Relaxed structures: P63/mmc Er(10-10) on Cmc21 WP2(010)

5 cells of Er(10-10) on 6 of WP2(010), with [1-21-3] along [100]; the film is strained by −0.3% and −3.5% in the plane and +1.2% along its normal. The learned potential PET-MAD placed the film on the substrate, for up to three pairs of terminations. DFT then relaxed up to 6 Å on each side of the interface, with the rest of the substrate held and the rest of the film rigid, and the same atoms of each slab alone.

The interface (Er40P72W36), relaxed in r2SCAN+rVV10:
148
Lattice="-6.3431 0 0 -3.1716 -14.9167 0 0 0 43.2" pbc="T T F"
P -7.925 -11.128 7.582
P -4.753 -11.128 7.582
P -4.753 -6.155 7.582
P -1.582 -6.155 7.582
P -4.753 -1.183 7.582
P -1.582 -1.183 7.582
P -7.925 -14.352 8.95
P -4.753 -14.352 8.95
W -6.339 -12.416 8.991
W -3.168 -12.416 8.991
P -7.925 -9.38 8.95
P -4.753 -9.38 8.95
W -6.339 -7.444 8.991
W -3.168 -7.444 8.991
P -4.753 -4.407 8.95
P -1.582 -4.407 8.95
W -6.339 -2.472 8.991
W -3.168 -2.472 8.991
P -7.925 -11.834 10.725
P -4.753 -11.834 10.725
P -4.753 -6.862 10.725
P -1.582 -6.862 10.725
P -4.753 -1.89 10.725
P -1.582 -1.89 10.725
W -6.34 -9.945 10.888
W -3.168 -9.945 10.888
W -6.34 -4.973 10.888
W -3.168 -4.973 10.888
W -6.34 -0.001 10.888
W -3.168 -0.001 10.888
P -7.926 -13.458 12.124
P -4.755 -13.458 12.124
P -7.926 -8.486 12.124
P -4.755 -8.486 12.124
P -4.755 -3.514 12.124
P -1.583 -3.514 12.124
P -6.343 -10.936 13.216
P -3.172 -10.936 13.216
P -6.343 -5.964 13.216
P -3.172 -5.964 13.216
P -6.343 -0.991 13.216
P -3.172 -0.991 13.216
W -7.929 -12.434 14.414
W -4.757 -12.434 14.414
W -7.929 -7.462 14.414
W -4.757 -7.462 14.414
W -4.757 -2.49 14.414
W -1.586 -2.49 14.414
P -6.343 -14.334 14.679
P -3.172 -14.334 14.679
P -6.343 -9.362 14.679
P -3.172 -9.362 14.679
P -6.343 -4.39 14.679
P -3.172 -4.39 14.679
P -6.343 -11.848 16.229
P -3.172 -11.848 16.229
P -6.343 -6.876 16.229
P -3.172 -6.876 16.229
P -6.343 -1.903 16.229
P -3.172 -1.903 16.229
W -7.929 -9.948 16.494
W -4.757 -9.948 16.494
W -4.757 -4.976 16.494
W -1.586 -4.976 16.494
W -4.757 -0.004 16.494
W -1.586 -0.004 16.494
P -6.343 -13.422 17.692
P -3.172 -13.422 17.692
P -6.343 -8.45 17.692
P -3.172 -8.45 17.692
P -6.343 -3.478 17.692
P -3.172 -3.478 17.692
P -7.927 -10.951 18.775
P -4.749 -10.96 18.769
P -4.77 -5.985 18.806
P -1.593 -5.994 18.802
P -4.757 -1.014 18.78
P -1.585 -1.035 18.764
W -3.16 -12.455 20.004
W -6.339 -12.442 19.987
W -6.349 -7.471 20.042
W -6.337 -2.492 20.01
W -3.178 -2.495 19.992
W -3.195 -7.46 20.055
P -4.713 -14.36 20.206
P -7.912 -14.316 20.198
P -7.957 -9.364 20.213
P -4.76 -9.359 20.195
P -4.785 -4.386 20.235
P -1.585 -4.4 20.247
P -7.926 -11.862 21.832
P -1.587 -1.938 21.816
P -4.754 -12.003 21.888
W -6.338 -10.014 21.922
P -1.596 -6.908 21.892
P -4.738 -1.813 21.898
W -3.226 -10.014 21.954
P -4.793 -6.902 22
W -3.216 -5.031 22.009
W -3.087 0.001 21.962
W -0.034 -0.001 22.014
W -6.344 -4.989 22.06
P -7.89 -8.714 23.229
P -7.886 -13.447 23.305
P -4.867 -8.713 23.305
P -4.676 -3.587 23.326
P -1.741 -3.598 23.256
P -1.534 -0.199 23.922
Er -5.444 -12.466 24.425
Er -1.633 -6.297 24.579
Er -4.113 -0.841 24.666
Er -4.847 -6.337 24.922
Er -3.217 -9.683 25.119
Er -6.464 -3.204 25.239
Er -6.45 -9.292 25.599
Er -3.181 -3.707 25.824
Er -8.538 -12.628 25.888
Er -1.074 -0.289 26.436
Er -4.627 -11.185 27.793
Er -2.809 -7.893 27.77
Er -7.008 -5.182 27.793
Er -6.616 -14 28.048
Er -5.066 -2.022 27.995
Er -7.806 -10.907 28.807
Er -5.875 -8.126 28.929
Er -1.946 -2.192 28.938
Er -3.939 -5.022 28.959
Er -3.321 -13.937 29.165
Er -5.539 -12.524 30.998
Er -3.636 -9.541 30.998
Er -1.733 -6.557 30.998
Er -6.173 -3.574 30.998
Er -4.27 -0.591 30.998
Er -8.712 -12.523 32.131
Er -6.809 -9.539 32.131
Er -4.906 -6.556 32.131
Er -3.003 -3.573 32.131
Er -1.1 -0.589 32.131
Er -6.493 -14.018 34.099
Er -4.59 -11.034 34.099
Er -2.687 -8.051 34.099
Er -7.127 -5.068 34.099
Er -5.224 -2.084 34.099
Er -3.323 -14.015 35.29
Er -7.763 -11.031 35.29
Er -5.86 -8.048 35.29
Er -3.957 -5.065 35.29
Er -2.054 -2.082 35.29

The strained slab of P63/mmc Er(10-10) alone (Er40), relaxed in r2SCAN+rVV10:
40
Lattice="-6.3431 0 0 -3.1716 -14.9167 0 0 0 24" pbc="T T F"
Er -5.547 -12.512 6.882
Er -3.644 -9.529 6.882
Er -1.742 -6.545 6.883
Er -6.182 -3.562 6.882
Er -4.278 -0.579 6.882
Er -8.719 -12.513 8.032
Er -6.816 -9.529 8.032
Er -4.914 -6.546 8.032
Er -3.01 -3.562 8.033
Er -1.107 -0.579 8.033
Er -6.499 -14.004 9.883
Er -4.595 -11.021 9.882
Er -2.694 -8.038 9.882
Er -7.133 -5.054 9.883
Er -5.231 -2.071 9.883
Er -3.327 -14.004 10.998
Er -7.767 -11.021 10.998
Er -5.865 -8.038 10.998
Er -3.961 -5.055 10.998
Er -2.059 -2.071 10.998
Er -5.551 -12.518 13.086
Er -3.648 -9.535 13.086
Er -1.745 -6.551 13.086
Er -6.185 -3.568 13.086
Er -4.282 -0.585 13.086
Er -8.724 -12.517 14.218
Er -6.821 -9.534 14.218
Er -4.918 -6.55 14.218
Er -3.015 -3.567 14.218
Er -1.112 -0.584 14.218
Er -6.505 -14.012 16.186
Er -4.602 -11.028 16.186
Er -2.699 -8.045 16.186
Er -7.139 -5.062 16.186
Er -5.236 -2.078 16.186
Er -3.335 -14.009 17.377
Er -7.776 -11.026 17.377
Er -5.873 -8.042 17.377
Er -3.97 -5.059 17.377
Er -2.067 -2.076 17.377
